Relaxed structures from a DFT study of the reaction SbH* → Sb* + H* (decomposition of an adsorbed fragment; the group's H moves to a surface Si atom that is two bonds from its site) bridging the two atoms of one dimer (Si and Si) on otherwise clean Si(001)-2×1

They can include metastable forms and reference structures, such as a clean host or a free molecule. Learned potentials proposed many of the starting structures, and made any amorphous part.

A slab (H33SbSi112), relaxed in r2SCAN+rVV10 with the first 64 atoms held:
146
Lattice="15.3748 0 0 0 15.3748 0 0 0 25" pbc="T T F"
H 1.922 0.789 6
H 5.766 0.789 6
H 9.609 0.789 6
H 13.453 0.789 6
H 1.922 3.055 6
H 5.766 3.055 6
H 9.609 3.055 6
H 13.453 3.055 6
H 1.922 4.633 6
H 5.766 4.633 6
H 9.609 4.633 6
H 13.453 4.633 6
H 1.922 6.899 6
H 5.766 6.899 6
H 9.609 6.899 6
H 13.453 6.899 6
H 1.922 8.476 6
H 5.766 8.476 6
H 9.609 8.476 6
H 13.453 8.476 6
H 1.922 10.742 6
H 5.766 10.742 6
H 9.609 10.742 6
H 13.453 10.742 6
H 1.922 12.32 6
H 5.766 12.32 6
H 9.609 12.32 6
H 13.453 12.32 6
H 1.922 14.586 6
H 5.766 14.586 6
H 9.609 14.586 6
H 13.453 14.586 6
Si 1.922 1.922 6.968
Si 5.766 1.922 6.968
Si 9.609 1.922 6.968
Si 13.453 1.922 6.968
Si 1.922 5.766 6.968
Si 5.766 5.766 6.968
Si 9.609 5.766 6.968
Si 13.453 5.766 6.968
Si 1.922 9.609 6.968
Si 5.766 9.609 6.968
Si 9.609 9.609 6.968
Si 13.453 9.609 6.968
Si 1.922 13.453 6.968
Si 5.766 13.453 6.968
Si 9.609 13.453 6.968
Si 13.453 13.453 6.968
Si 0 1.922 8.327
Si 3.844 1.922 8.327
Si 7.687 1.922 8.327
Si 11.531 1.922 8.327
Si 0 5.766 8.327
Si 3.844 5.766 8.327
Si 7.687 5.766 8.327
Si 11.531 5.766 8.327
Si 0 9.609 8.327
Si 3.844 9.609 8.327
Si 7.687 9.609 8.327
Si 11.531 9.609 8.327
Si 0 13.453 8.327
Si 3.844 13.453 8.327
Si 7.687 13.453 8.327
Si 11.531 13.453 8.327
Si 3.861 0 9.686
Si 7.626 0 9.683
Si 11.547 0 9.687
Si 15.311 0 9.681
Si 3.903 3.841 9.679
Si 7.67 3.84 9.68
Si 11.592 3.842 9.683
Si 15.356 3.843 9.684
Si 3.862 7.687 9.687
Si 7.638 7.688 9.687
Si 11.551 7.688 9.687
Si 15.308 7.688 9.684
Si 3.903 11.533 9.679
Si 7.671 11.534 9.681
Si 11.591 11.532 9.684
Si 15.356 11.532 9.684
Si 1.89 0 10.939
Si 9.578 -0.001 10.946
Si 1.951 3.843 10.94
Si 9.634 3.84 10.938
Si 1.89 7.688 10.94
Si 1.951 11.532 10.939
Si 9.633 11.532 10.942
Si 9.59 7.688 10.957
Si 5.74 -0.001 11.144
Si 13.426 0.001 11.141
Si 5.791 3.835 11.131
Si 13.481 3.843 11.14
Si 5.746 7.687 11.138
Si 5.791 11.54 11.131
Si 13.481 11.532 11.14
Si 13.425 7.688 11.151
Si 1.926 1.921 12.266
Si 9.613 1.922 12.271
Si 1.923 5.765 12.267
Si 9.643 5.754 12.264
Si 1.921 9.61 12.266
Si 9.642 9.617 12.272
Si 1.925 13.453 12.267
Si 9.613 13.452 12.272
Si 5.752 5.754 12.533
Si 5.75 9.62 12.534
Si 13.458 13.454 12.548
Si 5.769 1.922 12.553
Si 13.457 1.922 12.55
Si 13.449 5.756 12.554
Si 13.449 9.619 12.556
Si 5.769 13.453 12.554
Si 0.111 1.814 13.802
Si 7.798 1.802 13.813
Si 3.74 2.029 13.804
Si 11.432 2.024 13.807
Si 3.736 5.656 13.803
Si 11.417 5.665 13.795
Si 7.79 5.769 13.761
Si 0.105 5.871 13.8
Si 0.105 9.503 13.801
Si 7.786 9.609 13.764
Si 3.734 9.722 13.803
Si 11.418 9.712 13.803
Si 3.739 13.346 13.805
Si 11.434 13.354 13.806
Si 0.11 13.559 13.802
Si 7.797 13.575 13.813
Si 2.856 0 14.541
Si 10.539 0.001 14.535
Si 0.997 3.844 14.531
Si 2.856 7.688 14.535
Si 0.994 11.529 14.537
Si 8.734 3.794 14.551
Si 8.732 11.583 14.553
Si 8.507 7.687 14.889
Si 10.871 7.683 14.861
Si 0.63 -0.001 15.262
Si 8.317 0.001 15.277
Si 3.219 3.842 15.264
Si 10.947 3.845 15.262
Si 0.632 7.686 15.256
Si 3.218 11.534 15.266
Si 10.946 11.535 15.261
Sb 9.695 7.61 17.202
H 9.71 9.333 17.192

A slab (H33SbSi112), relaxed in r2SCAN+rVV10 with the first 64 atoms held:
146
Lattice="15.3748 0 0 0 15.3748 0 0 0 25" pbc="T T F"
H 1.922 0.789 6
H 5.766 0.789 6
H 9.609 0.789 6
H 13.453 0.789 6
H 1.922 3.055 6
H 5.766 3.055 6
H 9.609 3.055 6
H 13.453 3.055 6
H 1.922 4.633 6
H 5.766 4.633 6
H 9.609 4.633 6
H 13.453 4.633 6
H 1.922 6.899 6
H 5.766 6.899 6
H 9.609 6.899 6
H 13.453 6.899 6
H 1.922 8.476 6
H 5.766 8.476 6
H 9.609 8.476 6
H 13.453 8.476 6
H 1.922 10.742 6
H 5.766 10.742 6
H 9.609 10.742 6
H 13.453 10.742 6
H 1.922 12.32 6
H 5.766 12.32 6
H 9.609 12.32 6
H 13.453 12.32 6
H 1.922 14.586 6
H 5.766 14.586 6
H 9.609 14.586 6
H 13.453 14.586 6
Si 1.922 1.922 6.968
Si 5.766 1.922 6.968
Si 9.609 1.922 6.968
Si 13.453 1.922 6.968
Si 1.922 5.766 6.968
Si 5.766 5.766 6.968
Si 9.609 5.766 6.968
Si 13.453 5.766 6.968
Si 1.922 9.609 6.968
Si 5.766 9.609 6.968
Si 9.609 9.609 6.968
Si 13.453 9.609 6.968
Si 1.922 13.453 6.968
Si 5.766 13.453 6.968
Si 9.609 13.453 6.968
Si 13.453 13.453 6.968
Si 0 1.922 8.327
Si 3.844 1.922 8.327
Si 7.687 1.922 8.327
Si 11.531 1.922 8.327
Si 0 5.766 8.327
Si 3.844 5.766 8.327
Si 7.687 5.766 8.327
Si 11.531 5.766 8.327
Si 0 9.609 8.327
Si 3.844 9.609 8.327
Si 7.687 9.609 8.327
Si 11.531 9.609 8.327
Si 0 13.453 8.327
Si 3.844 13.453 8.327
Si 7.687 13.453 8.327
Si 11.531 13.453 8.327
Si 15.328 0.003 9.673
Si 3.888 3.842 9.674
Si 7.661 3.85 9.691
Si 11.562 3.849 9.704
Si 15.332 3.849 9.702
Si 3.874 7.679 9.685
Si 7.651 7.678 9.688
Si 11.578 7.676 9.667
Si 15.334 7.68 9.67
Si 3.88 11.541 9.663
Si 7.641 11.539 9.659
Si 11.586 11.546 9.675
Si 15.348 11.537 9.684
Si 3.887 15.367 9.706
Si 7.65 15.369 9.706
Si 11.546 15.365 9.699
Si 1.903 0 10.941
Si 1.938 3.842 10.941
Si 9.63 7.648 10.927
Si 1.905 7.684 10.939
Si 1.942 11.534 10.939
Si 9.604 11.585 10.889
Si 9.608 3.869 10.988
Si 9.593 15.347 11.004
Si 13.448 0.014 11.122
Si 5.768 3.828 11.125
Si 5.755 7.662 11.139
Si 13.456 7.672 11.114
Si 13.471 11.55 11.138
Si 5.757 11.556 11.096
Si 13.44 3.863 11.178
Si 5.778 15.349 11.187
Si 9.652 9.634 12.096
Si 1.919 1.921 12.269
Si 9.598 1.926 12.281
Si 1.915 5.764 12.269
Si 1.93 9.609 12.261
Si 1.926 13.453 12.27
Si 9.59 5.791 12.36
Si 9.595 13.408 12.355
Si 5.722 9.637 12.455
Si 13.499 9.593 12.489
Si 13.463 13.486 12.538
Si 5.766 1.922 12.559
Si 13.446 1.921 12.556
Si 5.753 5.728 12.553
Si 13.432 5.801 12.597
Si 5.794 13.403 12.608
Si 7.816 9.621 13.497
Si 11.434 9.656 13.604
Si 0.103 1.815 13.803
Si 11.413 1.846 13.805
Si 3.734 2.028 13.803
Si 7.793 1.992 13.814
Si 3.73 5.641 13.801
Si 7.76 5.627 13.84
Si 0.106 5.888 13.814
Si 0.116 9.5 13.791
Si 3.747 9.719 13.79
Si 3.737 13.329 13.811
Si 11.443 13.546 13.791
Si 0.107 13.572 13.801
Si 11.411 5.886 13.936
Si 7.796 13.259 13.982
Si 0.977 3.848 14.539
Si 2.872 7.684 14.523
Si 0.981 11.536 14.527
Si 2.863 15.368 14.537
Si 10.492 3.847 14.586
Si 8.693 15.338 14.572
Si 8.267 7.734 14.743
Si 10.59 7.918 14.913
Si 10.972 11.54 14.884
Si 8.626 11.196 15.037
Si 10.911 0.003 15.208
Si 0.64 0.004 15.261
Si 3.2 3.837 15.266
Si 8.279 3.805 15.276
Si 0.651 7.7 15.264
Si 3.203 11.518 15.264
H 11.538 11.404 16.261
Sb 9.004 9.056 16.881

A slab (H33SbSi112), relaxed in r2SCAN+rVV10 with the first 64 atoms held:
146
Lattice="15.3748 0 0 0 15.3748 0 0 0 25" pbc="T T F"
H 1.922 0.789 6
H 5.766 0.789 6
H 9.609 0.789 6
H 13.453 0.789 6
H 1.922 3.055 6
H 5.766 3.055 6
H 9.609 3.055 6
H 13.453 3.055 6
H 1.922 4.633 6
H 5.766 4.633 6
H 9.609 4.633 6
H 13.453 4.633 6
H 1.922 6.899 6
H 5.766 6.899 6
H 9.609 6.899 6
H 13.453 6.899 6
H 1.922 8.476 6
H 5.766 8.476 6
H 9.609 8.476 6
H 13.453 8.476 6
H 1.922 10.742 6
H 5.766 10.742 6
H 9.609 10.742 6
H 13.453 10.742 6
H 1.922 12.32 6
H 5.766 12.32 6
H 9.609 12.32 6
H 13.453 12.32 6
H 1.922 14.586 6
H 5.766 14.586 6
H 9.609 14.586 6
H 13.453 14.586 6
Si 1.922 1.922 6.968
Si 5.766 1.922 6.968
Si 9.609 1.922 6.968
Si 13.453 1.922 6.968
Si 1.922 5.766 6.968
Si 5.766 5.766 6.968
Si 9.609 5.766 6.968
Si 13.453 5.766 6.968
Si 1.922 9.609 6.968
Si 5.766 9.609 6.968
Si 9.609 9.609 6.968
Si 13.453 9.609 6.968
Si 1.922 13.453 6.968
Si 5.766 13.453 6.968
Si 9.609 13.453 6.968
Si 13.453 13.453 6.968
Si 0 1.922 8.327
Si 3.844 1.922 8.327
Si 7.687 1.922 8.327
Si 11.531 1.922 8.327
Si 0 5.766 8.327
Si 3.844 5.766 8.327
Si 7.687 5.766 8.327
Si 11.531 5.766 8.327
Si 0 9.609 8.327
Si 3.844 9.609 8.327
Si 7.687 9.609 8.327
Si 11.531 9.609 8.327
Si 0 13.453 8.327
Si 3.844 13.453 8.327
Si 7.687 13.453 8.327
Si 11.531 13.453 8.327
Si 15.321 0.005 9.674
Si 3.896 3.839 9.677
Si 7.68 3.846 9.697
Si 11.576 3.848 9.702
Si 15.336 3.849 9.699
Si 3.86 7.682 9.679
Si 7.641 7.682 9.681
Si 11.568 7.675 9.672
Si 15.321 7.679 9.675
Si 3.893 11.543 9.667
Si 7.653 11.541 9.665
Si 11.599 11.543 9.667
Si 15.364 11.534 9.678
Si 3.88 15.367 9.702
Si 7.634 15.37 9.701
Si 11.526 15.368 9.706
Si 1.898 0.001 10.939
Si 1.942 3.843 10.939
Si 1.894 7.685 10.94
Si 9.61 7.653 10.924
Si 1.952 11.534 10.939
Si 9.629 11.579 10.888
Si 9.634 3.863 10.998
Si 9.563 15.345 11.012
Si 13.434 0.025 11.121
Si 5.784 3.818 11.126
Si 5.741 7.674 11.121
Si 13.443 7.662 11.129
Si 13.488 11.539 11.12
Si 5.77 11.567 11.109
Si 13.454 3.869 11.178
Si 5.763 15.344 11.185
Si 9.657 9.634 12.103
Si 1.92 1.922 12.265
Si 9.603 1.92 12.309
Si 1.906 5.763 12.268
Si 9.626 5.799 12.349
Si 1.931 9.61 12.263
Si 9.561 13.397 12.347
Si 1.933 13.455 12.268
Si 5.722 5.737 12.519
Si 5.723 9.637 12.453
Si 13.5 9.596 12.487
Si 13.495 13.479 12.503
Si 5.766 1.91 12.565
Si 13.446 1.93 12.563
Si 13.407 5.791 12.623
Si 5.81 13.414 12.628
Si 7.815 9.64 13.494
Si 11.441 9.642 13.609
Si 11.479 13.458 13.735
Si 0.107 1.821 13.803
Si 7.781 1.776 13.847
Si 3.731 2.023 13.804
Si 11.427 2.046 13.842
Si 3.721 5.645 13.797
Si 7.723 5.729 13.79
Si 0.098 5.881 13.815
Si 0.115 9.5 13.791
Si 3.75 9.721 13.791
Si 3.742 13.335 13.812
Si 0.117 13.57 13.798
Si 11.368 5.769 13.949
Si 7.831 13.37 13.989
Si 0.991 3.851 14.541
Si 2.871 7.689 14.524
Si 0.986 11.532 14.526
Si 2.856 15.366 14.542
Si 10.523 0.032 14.562
Si 8.696 3.773 14.598
Si 8.339 7.772 14.735
Si 10.659 7.874 14.91
Si 10.916 11.512 14.89
Si 8.568 11.248 15.027
Si 0.631 0.005 15.259
Si 3.213 3.837 15.266
Si 10.904 3.858 15.287
Si 0.65 7.697 15.257
Si 3.207 11.522 15.261
Si 8.321 15.322 15.265
H 11.51 11.441 16.259
Sb 9.045 9.086 16.864

A slab (H33SbSi112), relaxed in r2SCAN+rVV10 with the first 64 atoms held:
146
Lattice="15.3748 0 0 0 15.3748 0 0 0 25" pbc="T T F"
H 1.922 0.789 6
H 5.766 0.789 6
H 9.609 0.789 6
H 13.453 0.789 6
H 1.922 3.055 6
H 5.766 3.055 6
H 9.609 3.055 6
H 13.453 3.055 6
H 1.922 4.633 6
H 5.766 4.633 6
H 9.609 4.633 6
H 13.453 4.633 6
H 1.922 6.899 6
H 5.766 6.899 6
H 9.609 6.899 6
H 13.453 6.899 6
H 1.922 8.476 6
H 5.766 8.476 6
H 9.609 8.476 6
H 13.453 8.476 6
H 1.922 10.742 6
H 5.766 10.742 6
H 9.609 10.742 6
H 13.453 10.742 6
H 1.922 12.32 6
H 5.766 12.32 6
H 9.609 12.32 6
H 13.453 12.32 6
H 1.922 14.586 6
H 5.766 14.586 6
H 9.609 14.586 6
H 13.453 14.586 6
Si 1.922 1.922 6.968
Si 5.766 1.922 6.968
Si 9.609 1.922 6.968
Si 13.453 1.922 6.968
Si 1.922 5.766 6.968
Si 5.766 5.766 6.968
Si 9.609 5.766 6.968
Si 13.453 5.766 6.968
Si 1.922 9.609 6.968
Si 5.766 9.609 6.968
Si 9.609 9.609 6.968
Si 13.453 9.609 6.968
Si 1.922 13.453 6.968
Si 5.766 13.453 6.968
Si 9.609 13.453 6.968
Si 13.453 13.453 6.968
Si 0 1.922 8.327
Si 3.844 1.922 8.327
Si 7.687 1.922 8.327
Si 11.531 1.922 8.327
Si 0 5.766 8.327
Si 3.844 5.766 8.327
Si 7.687 5.766 8.327
Si 11.531 5.766 8.327
Si 0 9.609 8.327
Si 3.844 9.609 8.327
Si 7.687 9.609 8.327
Si 11.531 9.609 8.327
Si 0 13.453 8.327
Si 3.844 13.453 8.327
Si 7.687 13.453 8.327
Si 11.531 13.453 8.327
Si 3.862 0.003 9.683
Si 3.917 3.849 9.69
Si 7.676 3.849 9.696
Si 11.579 3.85 9.699
Si 15.36 3.841 9.685
Si 3.856 7.68 9.681
Si 7.62 7.676 9.675
Si 11.547 7.678 9.681
Si 15.317 7.68 9.674
Si 3.898 11.536 9.673
Si 7.654 11.546 9.667
Si 11.599 11.539 9.667
Si 15.367 11.541 9.674
Si 7.652 15.365 9.707
Si 11.548 15.37 9.698
Si 15.302 15.368 9.694
Si 1.89 0.002 10.94
Si 1.957 3.842 10.94
Si 9.574 7.649 10.927
Si 1.89 7.684 10.939
Si 1.952 11.533 10.939
Si 9.63 11.587 10.889
Si 9.626 3.868 10.987
Si 9.611 15.347 11.004
Si 5.741 0.013 11.137
Si 13.481 3.829 11.141
Si 5.733 7.671 11.129
Si 13.435 7.663 11.123
Si 5.776 11.548 11.122
Si 13.491 11.557 11.112
Si 5.808 3.862 11.163
Si 13.41 15.351 11.174
Si 9.567 9.636 12.096
Si 1.925 1.921 12.27
Si 9.622 1.925 12.281
Si 1.932 5.764 12.267
Si 1.914 9.609 12.263
Si 1.916 13.455 12.266
Si 9.628 5.791 12.358
Si 9.625 13.409 12.356
Si 5.719 9.604 12.489
Si 13.497 9.625 12.455
Si 5.754 13.471 12.537
Si 5.771 1.933 12.558
Si 13.453 1.91 12.561
Si 13.467 5.742 12.552
Si 5.788 5.787 12.598
Si 13.424 13.417 12.609
Si 11.404 9.617 13.496
Si 7.784 9.661 13.602
Si 0.111 1.81 13.808
Si 7.806 1.852 13.806
Si 3.74 2.031 13.808
Si 11.425 1.987 13.816
Si 11.46 5.63 13.838
Si 3.739 5.662 13.813
Si 0.117 5.866 13.799
Si 0.095 9.502 13.794
Si 3.73 9.716 13.794
Si 3.733 13.348 13.796
Si 7.774 13.542 13.789
Si 0.106 13.554 13.808
Si 7.809 5.879 13.936
Si 11.423 13.267 13.984
Si 2.854 0 14.54
Si 0.997 3.84 14.543
Si 2.844 7.691 14.536
Si 0.993 11.525 14.533
Si 8.74 3.846 14.591
Si 10.513 15.339 14.576
Si 10.94 7.733 14.74
Si 8.619 7.917 14.91
Si 8.253 11.54 14.886
Si 10.598 11.195 15.034
Si 8.294 0.003 15.204
Si 3.22 3.844 15.269
Si 10.955 3.806 15.277
Si 0.617 7.688 15.257
Si 3.218 11.53 15.256
Si 0.63 15.37 15.267
H 7.69 11.403 16.264
Sb 10.212 9.049 16.882
